Relaxed structures from a DFT study of these cases:
- an As dangling bond (backed by one As, one Ga and one In) with O in place of the As near the interface of Al2O3 on As-terminated In0.5Ga0.5As(001)
- an As dangling bond (backed by one As, one Ga and one In) near the interface of Al2O3 on As-terminated In0.5Ga0.5As(001)

They can include metastable forms and reference structures, such as a clean host or a free molecule. Learned potentials proposed many of the starting structures, and made any amorphous part.

A periodic cell (Al58As55Ga24H3In24O82), relaxed in HSE06:
246
Lattice="11.849 0 0 0 11.7451 0 -0.5169 -0.4714 31.2563" pbc="T T T"
As 0.94 0.748 0.228
As 7.946 2.08 0.226
As 4.158 4.724 0.199
As 8.123 7.751 0.276
As 10.662 4.85 0.407
H 5.259 5.757 0.383
As 0.673 6.511 0.494
As 3.465 9.35 0.638
As 9.599 9.703 0.653
In 11.815 2.77 1.568
In 5.793 8.737 1.562
Ga 2.664 11.481 1.607
Ga 8.523 0.019 1.749
In 5.726 2.956 1.683
Ga 2.636 5.73 1.895
Ga 9.018 5.952 1.875
In 11.702 8.623 1.881
As 4.121 1.321 3.025
As 10.091 1.402 3.112
As 7.391 4.426 3.119
As 4.195 7.205 3.185
As 7.249 10.194 3.216
As 1.422 4.137 3.301
As 1.4 10.144 3.307
As 10.156 7.308 3.525
Ga 8.7 2.848 4.591
In 5.665 -0.06 4.663
Ga 2.853 2.742 4.688
In 5.722 5.734 4.7
Ga 2.813 8.648 4.688
In 11.593 11.634 4.671
In 11.736 5.665 4.792
Ga 8.659 8.78 4.776
As 1.416 1.312 6.136
As 7.326 1.388 6.106
As 4.18 4.223 6.182
As 10.038 4.251 6.172
As 1.465 7.197 6.201
As 7.292 7.25 6.167
As 4.134 10.165 6.157
As 10.04 10.219 6.224
Ga 8.678 -0.041 7.648
In 11.68 2.795 7.618
Ga 2.81 5.708 7.645
Ga 8.683 5.78 7.612
In 11.658 8.678 7.62
Ga 2.754 11.598 7.634
In 5.77 2.799 7.676
In 5.732 8.723 7.658
As 4.144 1.313 9.105
As 10.058 1.404 9.132
As 1.407 4.266 9.108
As 7.337 4.332 9.121
As 4.172 7.19 9.101
As 10.05 7.226 9.105
As 1.373 10.154 9.109
As 7.336 10.205 9.114
Ga 2.748 8.629 10.513
In 5.753 -0.102 10.62
In 11.637 -0.097 10.586
Ga 2.777 2.78 10.566
Ga 8.722 2.918 10.606
In 11.619 5.717 10.568
In 5.745 5.76 10.64
Ga 8.709 8.74 10.582
As 4.122 10.086 11.947
As 7.362 1.443 12.04
As 1.397 7.149 11.989
As 1.368 1.379 12.059
As 4.157 4.22 12.056
As 7.35 7.278 12.089
As 10.068 10.189 12.087
As 10.072 4.339 12.189
Ga 2.772 -0.188 13.38
In -0.082 8.719 13.448
Ga 8.74 0.021 13.519
Ga 2.691 5.613 13.478
In 5.617 8.63 13.518
In 5.815 2.865 13.606
Ga 8.684 5.879 13.639
In -0.189 2.81 13.657
As 4.095 1.294 14.806
As 7.063 10.446 14.754
As 4.029 7.054 14.894
As 1.505 10.122 14.91
As 7.351 4.44 15.145
As 10.294 7.379 15.146
As 10.114 1.325 15.176
As 1.396 4.245 15.165
Ga 2.672 2.474 16.42
Ga 2.647 8.451 16.42
Ga 8.061 9.112 16.424
In 5.372 -0.192 16.491
Ga 8.768 2.963 16.539
In -0.213 11.283 16.534
In 5.418 5.617 16.568
In 0.129 6.047 16.662
As 10.283 8.948 17.198
O 1.519 7.371 17.343
As 6.254 7.937 17.604
H 8.389 0.283 17.719
As 7.298 1.345 17.743
As 1.988 0.473 17.755
As 4.525 3.401 17.757
As 4.417 9.571 17.95
As 10.118 4.64 18.203
Al 3.01 3.947 19.438
O 1.417 4.652 19.748
O 9.691 11.397 19.711
O 6.916 5.899 19.823
Al -0.158 3.736 19.856
Al 6.924 7.835 19.924
O -0.009 1.948 19.951
Al 8.68 5.72 19.96
Al 1.559 1.033 20.066
Al 7.461 1.735 20.164
O 6.959 9.61 20.156
O 4.546 0.355 20.29
O 8.791 7.502 20.387
Al 10.413 1.001 20.467
O 9.143 2.291 20.491
O 3.841 5.162 20.534
Al 8.354 10.657 20.488
O 2.746 2.476 20.63
Al 5.63 10.805 20.588
Al 4.505 1.966 20.732
O 6.107 2.791 20.692
O 7.152 0.152 20.91
Al 5.498 5.735 20.861
Al 2.14 5.847 21.012
O 5.478 7.498 21.105
O 1.119 -0.125 21.282
O 2.647 7.515 21.401
O 11.162 3.843 21.584
O 8.767 4.943 21.583
O 0.401 6.377 21.587
Al 9.835 8.242 21.676
O -0.314 8.875 21.836
O 9.123 9.867 21.876
Al 9.351 3.296 21.986
Al 4.153 8.312 21.998
O 4.749 10.031 21.999
O 10.495 0.719 22.259
Al 6.19 3.311 22.445
O 6.261 5.11 22.387
Al 1.089 7.842 22.37
Al 0.637 10.388 22.36
O 4.422 2.65 22.475
O 2.011 4.76 22.473
O 7.806 2.536 22.624
Al 0.212 4.971 22.612
Al 2.725 3.193 22.719
Al 7.939 5.863 22.905
O 9.26 7.153 22.982
O 1.924 9.391 23.019
Al 9.73 10.85 23.208
Al 11.429 1.829 23.298
O 1.25 2.428 23.282
Al 4.801 10.971 23.564
O 5.9 0.743 23.734
O 10.112 2.973 23.651
O 4.106 7.719 23.707
O 11.399 10.711 23.813
O 8.473 0.013 24.016
Al 7.48 1.477 24.004
O 3.548 0.506 24.104
O 1.24 7.288 24.07
O 7.082 7 24.25
O 6.129 3.146 24.297
O -0.39 5.152 24.3
Al 4.645 1.934 24.42
O 8.334 4.83 24.367
O 6.129 10 24.363
Al 2.579 8.561 24.543
O 9.034 9.416 24.512
O 3.229 3.285 24.593
Al 8.792 7.695 24.624
Al 5.381 7.165 24.779
O 3.764 9.961 24.835
Al 9.976 4.261 24.872
O -0.006 1.377 24.971
Al 7.709 10.435 24.95
Al 6.683 4.641 25.078
Al 1.537 2.375 25.184
O 5.1 5.46 25.248
Al 0.821 6.081 25.304
Al -0.123 -0.296 25.384
Al 3.027 -0.306 25.656
O 7.901 1.662 25.797
Al 3.592 4.596 25.793
O 2.474 5.887 25.929
O 1.36 10.733 25.93
O 9.574 6.973 25.958
Al 5.315 9.833 25.979
O 4.944 1.972 26.244
O 0.994 3.661 26.223
O 2.468 1.292 26.264
O 5.323 8.075 26.307
O 2.229 8.425 26.3
O 9.872 3.438 26.429
O 10.34 0.044 26.477
Al 9.524 1.657 26.594
O 7.107 10.233 26.586
Al 6.558 2.341 26.738
O 6.824 4.103 26.73
O 0.304 6.697 26.892
O 4.417 11.098 26.864
Al 10.597 7.537 27.236
O 11.151 9.239 27.26
Al 1.143 9.543 27.33
O 3.508 3.843 27.438
Al 3.502 2.024 27.519
Al 2.151 6.974 27.457
Al 1.113 3.642 27.96
Al 5.208 7.606 28.043
Al 10.635 10.816 27.979
O 3.835 6.515 28.237
Al 7.693 10.01 28.248
Al 9.696 3.702 28.281
Al 6.761 4.84 28.332
O 9.376 1.929 28.359
O 6.901 2.02 28.403
O 6.592 6.574 28.428
O 8.404 8.46 28.387
O 0.473 11.111 28.376
O 1.858 2.115 28.602
O 1.791 8.438 28.643
Al 4.756 11.211 28.627
O 11.358 4.089 28.666
O 8.468 4.904 28.747
O 1.686 5.272 28.695
O 9.052 11.112 28.696
O 10.348 6.745 28.826
O 4.711 9.146 28.775
O 4.459 1.329 28.881
Al 3.616 4.879 28.959
O 6.551 11.169 28.996
Al 8.445 6.853 29.096
Al 7.997 0.801 29.185
O 5.428 4.088 29.196
O 2.988 11.03 29.18
Al 1.561 0.447 29.342
Al -0.084 5.712 29.342
Al 3.069 9.268 29.577
Al 5.674 2.346 29.675
H 9.488 9.45 30.479

A periodic cell (Al58As55Ga24H3In24O82, charge -1, net moment 1 μB), relaxed in HSE06:
246
Lattice="11.849 0 0 0 11.7451 0 -0.5169 -0.4714 31.2563" pbc="T T T"
As 0.939 0.741 0.216
As 7.946 2.082 0.224
As 4.149 4.71 0.188
As 8.112 7.738 0.265
As 10.64 4.813 0.39
H 5.25 5.738 0.396
As 0.647 6.482 0.488
As 3.456 9.333 0.625
As 9.586 9.688 0.652
In 11.8 2.746 1.57
In 5.777 8.716 1.565
Ga 2.648 11.458 1.604
Ga 8.512 0.002 1.747
In 5.711 2.931 1.679
Ga 2.618 5.704 1.887
Ga 8.999 5.921 1.859
In 11.68 8.593 1.885
As 4.106 1.293 3.02
As 10.08 1.376 3.113
As 7.374 4.4 3.115
As 4.178 7.177 3.181
As 7.239 10.168 3.211
As 1.408 4.112 3.297
As 1.382 10.117 3.302
As 10.132 7.269 3.518
Ga 8.681 2.817 4.593
Ga 2.835 2.712 4.688
In 5.703 5.704 4.702
Ga 2.794 8.619 4.688
In 11.576 11.6 4.68
In 5.646 11.651 4.662
In 11.716 5.634 4.794
Ga 8.639 8.738 4.779
As 1.402 1.279 6.137
As 7.309 1.35 6.1
As 4.163 4.188 6.178
As 10.021 4.216 6.171
As 1.446 7.167 6.196
As 7.267 7.215 6.174
As 4.116 10.131 6.155
As 10.026 10.169 6.218
Ga 8.652 -0.102 7.639
In 11.662 2.76 7.626
Ga 2.788 5.673 7.647
Ga 8.664 5.74 7.622
In 11.649 8.642 7.64
Ga 2.74 11.562 7.644
In 5.749 2.756 7.677
In 5.697 8.681 7.676
As 4.13 1.271 9.113
As 10.048 1.325 9.102
As 1.394 4.23 9.109
As 7.313 4.284 9.115
As 4.126 7.155 9.114
As 10.037 7.183 9.106
As 1.373 10.116 9.125
As 7.304 10.164 9.117
In 11.63 -0.14 10.6
Ga 2.763 2.741 10.58
Ga 8.703 2.822 10.562
In 5.71 5.719 10.635
In 11.616 5.685 10.584
Ga 2.723 8.591 10.576
Ga 8.679 8.69 10.587
In 5.717 -0.16 10.651
As 7.337 1.394 12.036
As 4.118 10.03 12.02
As 1.367 1.33 12.073
As 4.12 4.195 12.065
As 10.072 4.201 12.096
As 1.332 7.146 12.053
As 7.33 7.205 12.06
As 10.044 10.156 12.073
Ga 2.723 11.492 13.441
Ga 8.727 -0.017 13.522
Ga 2.669 5.609 13.507
Ga 8.717 5.73 13.512
In 5.772 2.807 13.6
In 5.705 8.611 13.579
In 11.616 8.653 13.554
In -0.174 2.788 13.664
As 4.081 1.239 14.835
As 4.053 7.037 14.902
As 7.245 10.322 14.859
As 9.971 7.222 15.026
As 1.399 10.087 14.98
As 7.321 4.393 15.076
As 10.138 1.298 15.174
As 1.335 4.298 15.188
Ga 8.545 8.88 16.32
Ga 2.691 2.538 16.419
Ga 2.651 8.43 16.412
In 5.477 -0.249 16.45
Ga 8.747 2.939 16.467
In 5.499 5.653 16.59
In -0.036 6.173 16.634
In -0.179 11.367 16.702
O 1.463 7.379 17.299
As 6.464 7.939 17.53
H 8.406 0.292 17.708
As 7.315 1.35 17.729
As 2.057 0.565 17.779
As 4.545 3.437 17.767
As 10.314 9.421 17.895
As 4.546 9.509 17.91
As 10.098 4.66 18.207
Al 3.015 3.983 19.433
O 9.651 -0.214 19.74
O 1.424 4.69 19.757
O 6.909 5.897 19.826
Al -0.16 3.794 19.856
Al 6.933 7.851 19.897
O 0.004 2.006 19.966
Al 8.671 5.729 19.963
Al 1.566 1.08 20.076
Al 7.48 1.752 20.142
O 6.958 9.621 20.163
O 4.529 0.38 20.306
O 8.772 7.501 20.413
Al 10.415 1.094 20.49
O 9.139 2.366 20.503
O 3.843 5.188 20.546
Al 8.353 10.678 20.457
Al 5.624 10.822 20.556
Al 4.523 2 20.711
O 2.751 2.527 20.677
O 6.131 2.812 20.692
O 7.141 0.172 20.888
Al 5.501 5.757 20.865
Al 2.147 5.876 21.018
O 5.482 7.518 21.093
O 1.119 -0.082 21.288
O 2.651 7.548 21.402
O 11.168 3.879 21.598
O 8.768 4.978 21.6
O 0.408 6.41 21.592
Al 9.841 8.277 21.654
O -0.305 8.908 21.838
O 9.139 9.909 21.856
Al 9.351 3.341 22.005
Al 4.166 8.337 21.985
O 4.75 10.055 21.989
O 10.495 0.784 22.273
Al 6.204 3.337 22.442
O 6.264 5.139 22.401
Al 1.094 7.876 22.368
Al 0.644 10.42 22.354
O 4.444 2.676 22.476
O 2.017 4.791 22.482
O 7.818 2.568 22.646
Al 0.221 5.007 22.619
Al 2.731 3.208 22.663
Al 7.945 5.912 22.903
O 9.282 7.191 22.982
O 1.927 9.425 23.021
Al 9.74 10.909 23.179
Al 11.437 1.885 23.305
O 1.263 2.458 23.279
Al 4.808 11 23.547
O 5.906 0.765 23.743
O 10.118 3.022 23.669
O 4.115 7.749 23.7
O 11.403 10.756 23.801
O 8.477 0.043 24.01
Al 7.483 1.504 24.01
O 3.552 0.534 24.093
O 1.252 7.319 24.071
O 7.094 7.051 24.239
O 6.137 3.169 24.304
O -0.381 5.191 24.308
Al 4.647 1.966 24.406
O 8.337 4.878 24.374
O 6.135 10.023 24.351
Al 2.591 8.592 24.533
O 9.048 9.449 24.513
O 3.24 3.311 24.588
Al 8.811 7.731 24.616
Al 5.394 7.2 24.768
O 3.774 9.992 24.828
Al 9.978 4.312 24.883
Al 7.717 10.459 24.934
O 0.004 1.421 24.975
Al 6.688 4.666 25.072
Al 1.56 2.413 25.17
O 5.111 5.495 25.243
Al 0.836 6.112 25.303
Al -0.115 -0.256 25.37
Al 3.033 -0.276 25.643
O 7.912 1.688 25.8
Al 3.603 4.623 25.78
O 2.49 5.918 25.929
O 1.364 10.763 25.918
O 9.587 6.999 25.953
Al 5.322 9.864 25.965
O 4.951 1.992 26.24
O 1.012 3.694 26.218
O 2.475 1.319 26.258
O 5.329 8.107 26.301
O 2.24 8.457 26.293
O 9.877 3.476 26.436
O 10.353 0.079 26.473
Al 9.537 1.692 26.589
O 7.113 10.263 26.573
Al 6.564 2.367 26.732
O 6.826 4.129 26.726
O 0.318 6.725 26.894
O 4.42 11.122 26.86
Al 10.609 7.565 27.231
O 11.16 9.266 27.257
Al 1.152 9.573 27.319
O 3.522 3.87 27.431
Al 2.166 7.007 27.449
Al 3.515 2.05 27.508
Al 1.125 3.667 27.953
Al 5.217 7.634 28.034
Al 10.647 10.846 27.97
O 3.844 6.544 28.238
Al 7.701 10.037 28.233
Al 9.705 3.728 28.288
Al 6.767 4.865 28.326
O 6.908 2.05 28.4
O 9.386 1.955 28.358
O 6.599 6.599 28.415
O 8.406 8.485 28.383
O 0.486 11.138 28.366
O 1.868 2.139 28.598
O 1.799 8.468 28.634
Al 4.764 11.235 28.62
O 11.37 4.115 28.659
O 8.474 4.932 28.741
O 1.698 5.296 28.692
O 9.061 11.135 28.688
O 10.357 6.77 28.819
O 4.721 9.172 28.773
O 4.467 1.353 28.874
Al 3.624 4.903 28.952
O 6.56 11.194 28.983
Al 8.449 6.876 29.087
Al 8.005 0.826 29.177
O 5.436 4.116 29.197
O 3 11.054 29.185
Al 1.572 0.471 29.338
Al -0.069 5.74 29.327
Al 3.078 9.29 29.573
Al 5.68 2.372 29.673
H 9.481 9.439 30.479

A periodic cell (Al58As55Ga24H3In24O82, charge -2), relaxed in HSE06:
246
Lattice="11.849 0 0 0 11.7451 0 -0.5169 -0.4714 31.2563" pbc="T T T"
As 0.906 0.7 0.181
As 7.991 2.048 0.173
As 4.183 4.736 0.217
As 8.109 7.741 0.234
As 10.633 4.818 0.42
H 5.282 5.762 0.444
As 0.642 6.485 0.527
As 3.42 9.306 0.607
As 9.585 9.683 0.628
In 5.752 8.72 1.549
In 11.79 2.72 1.551
In 5.73 2.916 1.645
Ga 2.625 11.441 1.583
Ga 8.511 -0.003 1.718
Ga 2.622 5.703 1.898
Ga 8.982 5.927 1.862
In 11.661 8.6 1.894
As 4.095 1.289 2.989
As 10.067 1.365 3.107
As 7.362 4.392 3.106
As 4.165 7.184 3.189
As 7.225 10.171 3.188
As 1.396 4.098 3.283
As 1.366 10.121 3.304
As 10.106 7.278 3.522
Ga 8.667 2.812 4.586
In 5.623 11.647 4.642
Ga 2.822 2.704 4.675
In 5.684 5.694 4.696
Ga 2.773 8.621 4.693
In 11.553 11.598 4.684
In 11.696 5.624 4.777
Ga 8.609 8.744 4.778
As 1.381 1.282 6.131
As 7.279 1.35 6.087
As 4.137 4.186 6.173
As 9.998 4.216 6.163
As 1.415 7.163 6.188
As 7.237 7.216 6.167
As 4.093 10.137 6.15
As 9.992 10.174 6.221
Ga 8.613 -0.094 7.645
In 11.635 2.76 7.624
Ga 2.756 5.673 7.646
Ga 8.633 5.741 7.616
In 11.616 8.639 7.636
Ga 2.71 11.563 7.642
In 5.721 2.753 7.675
In 5.664 8.679 7.675
As 4.095 1.273 9.108
As 10.012 1.336 9.101
As 1.36 4.232 9.108
As 7.279 4.288 9.109
As 4.087 7.16 9.113
As 9.997 7.187 9.098
As 1.335 10.12 9.117
As 7.254 10.174 9.118
In 11.59 -0.138 10.602
Ga 2.725 2.739 10.584
Ga 8.665 2.833 10.572
In 5.673 5.721 10.637
In 11.572 5.685 10.581
Ga 2.677 8.597 10.582
Ga 8.635 8.7 10.58
In 5.657 -0.16 10.671
As 7.298 1.39 12.03
As 1.275 7.157 12.045
As 4.041 10.043 12.042
As 1.321 1.333 12.075
As 4.081 4.194 12.059
As 10.026 4.222 12.105
As 7.289 7.219 12.051
As 9.995 10.161 12.064
Ga 8.68 -0.018 13.538
Ga 2.616 5.612 13.491
Ga 8.684 5.774 13.531
Ga 2.63 11.489 13.496
In 5.738 2.806 13.598
In 5.663 8.63 13.575
In 11.552 8.658 13.56
In -0.222 2.792 13.668
As 4.05 1.234 14.827
As 3.985 7.066 14.856
As 7.215 10.305 14.873
As 7.283 4.417 15.05
As 1.255 10.107 15.044
As 9.904 7.274 15.067
As 10.099 1.293 15.175
As 1.282 4.315 15.172
Ga 2.651 2.552 16.39
Ga 8.711 2.955 16.436
Ga 2.601 8.456 16.398
Ga 8.45 8.881 16.438
In 5.421 5.666 16.528
In 5.446 11.484 16.453
In -0.086 6.206 16.638
In 11.501 11.346 16.866
O 1.43 7.384 17.283
As 6.378 7.895 17.545
As 2.003 0.534 17.688
As 7.284 1.396 17.71
As 4.529 3.471 17.682
H 8.391 0.334 17.772
As 4.478 9.488 17.884
As 10.102 4.687 18.207
As 9.897 9.656 18.212
Al 3.057 3.975 19.413
O 1.486 4.738 19.75
O 6.911 5.813 19.796
O 0.064 2.134 19.854
Al -0.111 3.916 19.858
Al 6.942 7.785 19.908
Al 1.586 1.134 19.959
Al 8.668 5.654 19.993
Al 7.484 1.75 20.109
O 6.952 9.54 20.136
Al 8.537 10.473 20.231
O 4.663 0.336 20.369
O 9.127 2.409 20.419
O 2.811 2.469 20.482
O 8.735 7.405 20.494
Al 10.541 1.331 20.571
O 3.87 5.156 20.556
Al 5.787 10.804 20.6
O 10.013 -0.283 20.713
O 7.347 0.09 20.711
Al 4.502 1.941 20.793
O 6.119 2.738 20.752
Al 5.525 5.693 20.857
Al 2.202 5.876 21.03
O 5.516 7.45 21.099
O 1.069 0.014 21.181
O 2.699 7.562 21.383
O 11.24 3.92 21.619
O 8.761 4.889 21.613
O 0.466 6.437 21.572
Al 9.795 8.241 21.744
O -0.324 8.908 21.8
O 8.954 9.754 21.943
Al 4.233 8.322 21.959
O 4.829 10.029 21.987
Al 9.409 3.27 22.084
Al 0.619 10.468 22.205
Al 1.12 7.938 22.299
O 10.429 1.431 22.368
O 6.261 5.086 22.394
O 4.381 2.679 22.509
Al 6.23 3.285 22.481
O 2.035 4.805 22.52
Al 9.752 11.284 22.539
Al 0.227 5.091 22.645
O 7.858 2.513 22.685
Al 2.765 3.3 22.944
Al 7.923 5.862 22.874
O 1.915 9.517 22.932
O 9.326 7.074 23.045
Al 11.404 2.258 23.526
O 1.298 2.482 23.496
Al 4.869 10.993 23.525
O 11.302 11.006 23.489
O 5.954 0.77 23.686
O 4.124 7.767 23.682
O 10.122 3.404 23.813
O 8.575 -0.105 23.855
Al 7.589 1.353 23.967
O 1.311 7.421 24.018
O 3.605 0.546 24.107
O 7.057 7.07 24.197
O 6.091 3.187 24.313
O -0.251 5.304 24.349
O 6.207 10.024 24.322
Al 4.705 1.946 24.44
O 8.244 4.95 24.417
Al 2.612 8.675 24.451
O 3.293 3.33 24.711
Al 8.79 7.502 24.695
Al 5.393 7.23 24.766
O 3.819 10.009 24.777
Al 7.871 10.304 24.863
O 9.082 9.132 24.981
O -0.194 1.539 25.143
Al 6.644 4.659 25.09
Al 9.953 4.715 25.071
Al -0.239 -0.256 25.162
Al 1.535 2.388 25.339
O 5.111 5.536 25.3
Al 0.915 6.258 25.269
Al 3.03 -0.301 25.605
O 8.031 1.675 25.704
O 1.276 10.774 25.73
Al 3.636 4.652 25.87
O 2.515 5.944 25.944
O 9.709 6.552 25.905
Al 5.406 9.899 25.938
O 2.263 8.509 26.227
O 2.497 1.264 26.309
O 5.023 1.919 26.257
O 5.353 8.138 26.305
O 10.304 -0.027 26.37
Al 9.723 1.737 26.443
O 1.045 3.654 26.371
O 9.888 3.582 26.47
O 7.143 10.332 26.522
Al 6.668 2.313 26.666
O 6.823 4.088 26.731
O 0.377 6.765 26.886
O 4.406 11.068 26.856
Al 10.605 7.484 27.202
O 11.168 9.191 27.217
Al 1.133 9.583 27.221
Al 2.199 7.074 27.417
Al 3.586 2.016 27.526
O 3.598 3.847 27.479
Al 10.667 10.799 27.856
Al 5.225 7.623 28.025
Al 1.125 3.607 28.085
Al 7.765 9.979 28.137
O 3.837 6.535 28.237
O 8.468 8.387 28.222
O 9.483 1.89 28.255
O 6.995 1.989 28.342
Al 9.717 3.689 28.275
Al 6.773 4.824 28.328
O 0.517 11.112 28.268
O 6.594 6.563 28.406
O 1.82 8.498 28.573
Al 4.81 11.18 28.608
O 1.928 2.094 28.656
O 9.122 11.049 28.66
O 11.367 4.055 28.763
O 8.477 4.894 28.757
O 1.709 5.22 28.787
O 10.382 6.708 28.805
O 4.732 9.144 28.798
O 4.541 1.3 28.874
O 6.62 11.115 28.95
Al 3.616 4.894 28.987
Al 8.096 0.763 29.09
Al 8.466 6.826 29.064
O 5.49 4.058 29.242
O 3.031 11.045 29.2
Al 1.584 0.416 29.313
Al -0.059 5.691 29.381
Al 5.779 2.309 29.625
Al 3.078 9.286 29.556
H 9.492 9.437 30.459

A periodic cell (Al58As56Ga24H4In24O81), relaxed in r2SCAN:
247
Lattice="11.849 0 0 0 11.7451 0 -0.5169 -0.4714 31.2563" pbc="T T T"
As 0.901 0.697 0.193
As 7.986 2.026 0.197
As 4.166 4.73 0.236
As 8.12 7.755 0.223
As 10.658 4.854 0.431
H 5.275 5.753 0.429
As 0.684 6.516 0.535
As 3.443 9.33 0.624
As 9.61 9.702 0.618
In 11.808 2.741 1.541
In 5.78 8.733 1.539
Ga 2.637 11.459 1.582
Ga 8.532 0.002 1.729
In 5.748 2.929 1.66
Ga 2.638 5.724 1.922
Ga 9.001 5.956 1.859
In 11.688 8.63 1.893
As 4.106 1.307 2.988
As 10.087 1.388 3.103
As 7.393 4.417 3.101
As 4.189 7.209 3.194
As 7.25 10.18 3.193
As 1.418 4.108 3.288
As 1.397 10.146 3.309
As 10.126 7.304 3.515
Ga 8.696 2.839 4.569
In 5.652 11.674 4.624
Ga 2.854 2.728 4.663
In 5.719 5.72 4.683
Ga 2.807 8.654 4.683
In 11.588 11.634 4.669
In 11.717 5.649 4.759
Ga 8.642 8.769 4.764
As 1.423 1.309 6.122
As 7.316 1.376 6.07
As 4.125 10.173 6.145
As 4.165 4.213 6.156
As 10.02 4.245 6.154
As 1.443 7.196 6.162
As 7.279 7.241 6.155
As 10.03 10.2 6.199
Ga 8.662 -0.067 7.597
In 5.761 2.787 7.64
In 11.676 2.794 7.588
Ga 2.789 5.714 7.591
Ga 8.666 5.771 7.593
In 5.712 8.716 7.64
In 11.655 8.676 7.609
Ga 2.756 11.608 7.623
As 4.131 1.332 9.099
As 10.055 1.357 9.061
As 1.404 4.286 9.063
As 7.317 4.317 9.091
As 4.119 7.194 9.062
As 10.025 7.229 9.078
As 1.393 10.152 9.093
As 7.321 10.204 9.081
In 11.647 -0.101 10.548
Ga 2.771 2.834 10.536
Ga 8.716 2.849 10.505
In 11.613 5.727 10.522
Ga 2.749 8.64 10.524
In 5.739 -0.109 10.594
In 5.689 5.76 10.576
Ga 8.671 8.73 10.553
As 1.374 1.419 12.001
As 7.352 1.439 11.996
As 10.06 4.246 12.032
As 1.346 7.19 11.984
As 7.282 7.253 12.017
As 4.153 10.077 11.97
As 10.059 10.193 12.03
As 4.107 4.279 12.071
Ga 2.784 -0.131 13.3
Ga 8.643 5.732 13.403
Ga 8.738 0.014 13.453
In 5.793 2.871 13.546
Ga 2.647 5.718 13.489
In -0.211 8.67 13.479
In -0.174 2.859 13.594
In 5.701 8.671 13.585
As 4.145 1.271 14.777
As 1.394 10.267 14.792
As 9.945 7.182 14.867
As 7.374 10.309 14.854
As 3.943 7.187 14.957
As 10.091 1.402 15.1
As 7.311 4.445 15.058
As 1.362 4.317 15.159
Ga 8.71 8.81 16.273
Ga 2.793 8.944 16.333
In 5.64 -0.162 16.374
Ga 2.785 2.565 16.382
In -0.131 -0.161 16.528
Ga 8.704 2.968 16.483
In 5.481 5.759 16.532
In 11.506 5.887 16.514
As 6.572 7.975 17.517
As 0.628 8.126 17.596
As 2.1 0.573 17.678
As 4.581 3.563 17.697
As 7.366 1.365 17.804
H 8.497 0.323 17.852
As 4.691 9.641 17.89
As 10.479 9.622 17.88
As 9.988 4.567 18.248
H 0.899 7.829 19.057
Al 3.025 3.967 19.397
O 1.434 4.723 19.723
O 0.008 2.066 19.827
O 6.883 5.849 19.804
Al 1.558 1.101 19.944
Al -0.144 3.852 19.854
Al 6.923 7.781 19.915
Al 8.635 5.674 20.013
Al 7.432 1.746 20.231
O 6.917 9.551 20.172
O 4.471 0.333 20.336
O 2.747 2.467 20.437
O 9.106 2.356 20.467
O 8.746 7.446 20.49
Al 5.568 10.771 20.519
Al 10.503 1.24 20.577
O 3.822 5.144 20.554
Al 8.271 10.525 20.682
O 9.801 11.405 20.689
Al 4.418 1.934 20.819
O 6.037 2.738 20.752
O 7.111 0.112 20.87
Al 5.478 5.695 20.858
Al 2.15 5.836 21.047
O 0.969 -0.045 21.13
O 5.462 7.463 21.071
O 2.646 7.526 21.378
O 11.189 3.886 21.602
O 8.717 4.895 21.617
O 0.404 6.41 21.584
Al 9.79 8.206 21.812
O -0.351 8.898 21.812
Al 4.171 8.291 21.984
O 4.746 10.007 21.971
Al 9.366 3.28 22.085
O 8.923 9.717 22.134
Al 0.639 10.434 22.241
Al 1.083 7.899 22.331
O 10.474 1.3 22.374
O 6.21 5.079 22.386
O 4.314 2.669 22.512
Al 6.157 3.28 22.492
O 1.979 4.777 22.525
O 7.804 2.491 22.651
Al 0.165 5.054 22.655
Al 9.8 11.274 22.659
Al 7.871 5.844 22.915
O 1.924 9.469 22.94
Al 2.723 3.297 23.01
O 9.315 7.026 23.072
O 1.262 2.452 23.516
O 11.333 10.935 23.548
Al 4.843 10.963 23.532
Al 11.375 2.193 23.556
O 5.916 0.748 23.692
O 4.095 7.711 23.691
O 10.077 3.337 23.801
O 8.563 -0.087 23.886
Al 7.541 1.361 23.986
O 1.266 7.391 24.043
O 3.566 0.51 24.119
O 7.043 7.062 24.179
O 6.055 3.151 24.31
O 6.202 10.002 24.309
O 8.198 4.89 24.423
O -0.303 5.258 24.356
Al 4.668 1.905 24.478
Al 2.593 8.626 24.501
O 3.272 3.302 24.745
Al 8.772 7.493 24.722
Al 5.378 7.188 24.778
O 3.809 9.965 24.786
Al 7.862 10.294 24.878
O 9.088 9.125 24.982
Al 6.619 4.588 25.141
Al 9.911 4.671 25.092
Al -0.24 -0.311 25.231
O -0.212 1.485 25.17
O 5.102 5.498 25.321
Al 0.867 6.212 25.293
Al 1.497 2.344 25.376
Al 3.018 -0.345 25.636
O 7.991 1.651 25.727
O 1.281 10.716 25.758
Al 3.618 4.628 25.906
O 2.477 5.899 25.949
O 9.659 6.51 25.921
Al 5.402 9.867 25.942
O 2.477 1.225 26.333
O 5 1.884 26.283
O 5.356 8.106 26.306
O 2.261 8.45 26.272
O 10.268 -0.075 26.395
O 1.001 3.627 26.38
Al 9.685 1.688 26.48
O 9.862 3.536 26.482
O 7.134 10.308 26.527
Al 6.64 2.25 26.731
O 6.801 4.027 26.771
O 0.321 6.733 26.892
O 4.406 11.038 26.862
Al 10.547 7.468 27.229
O 11.153 9.163 27.229
Al 1.124 9.528 27.261
O 3.571 3.813 27.504
Al 2.151 6.989 27.472
Al 3.555 1.981 27.567
Al 10.649 10.76 27.892
Al 5.21 7.589 28.029
Al 1.106 3.597 28.097
Al 7.76 9.933 28.143
O 3.838 6.488 28.234
O 8.497 8.338 28.166
O 9.465 1.85 28.285
Al 9.706 3.651 28.3
O 0.499 11.086 28.281
O 6.975 1.935 28.395
Al 6.761 4.792 28.361
O 6.59 6.537 28.414
O 1.784 8.436 28.616
Al 4.793 11.134 28.626
O 1.908 2.078 28.67
O 9.105 11.004 28.693
O 11.354 4.033 28.784
O 8.467 4.856 28.779
O 1.688 5.244 28.759
O 10.359 6.681 28.833
O 4.707 9.109 28.798
O 4.522 1.261 28.903
Al 3.625 4.863 29.014
O 6.606 11.058 28.966
Al 8.076 0.71 29.141
Al 8.458 6.797 29.074
O 2.999 11.004 29.181
Al 1.564 0.391 29.325
O 5.47 4.023 29.261
Al -0.085 5.676 29.408
Al 3.054 9.247 29.568
Al 5.753 2.273 29.672
H 9.528 9.444 30.451
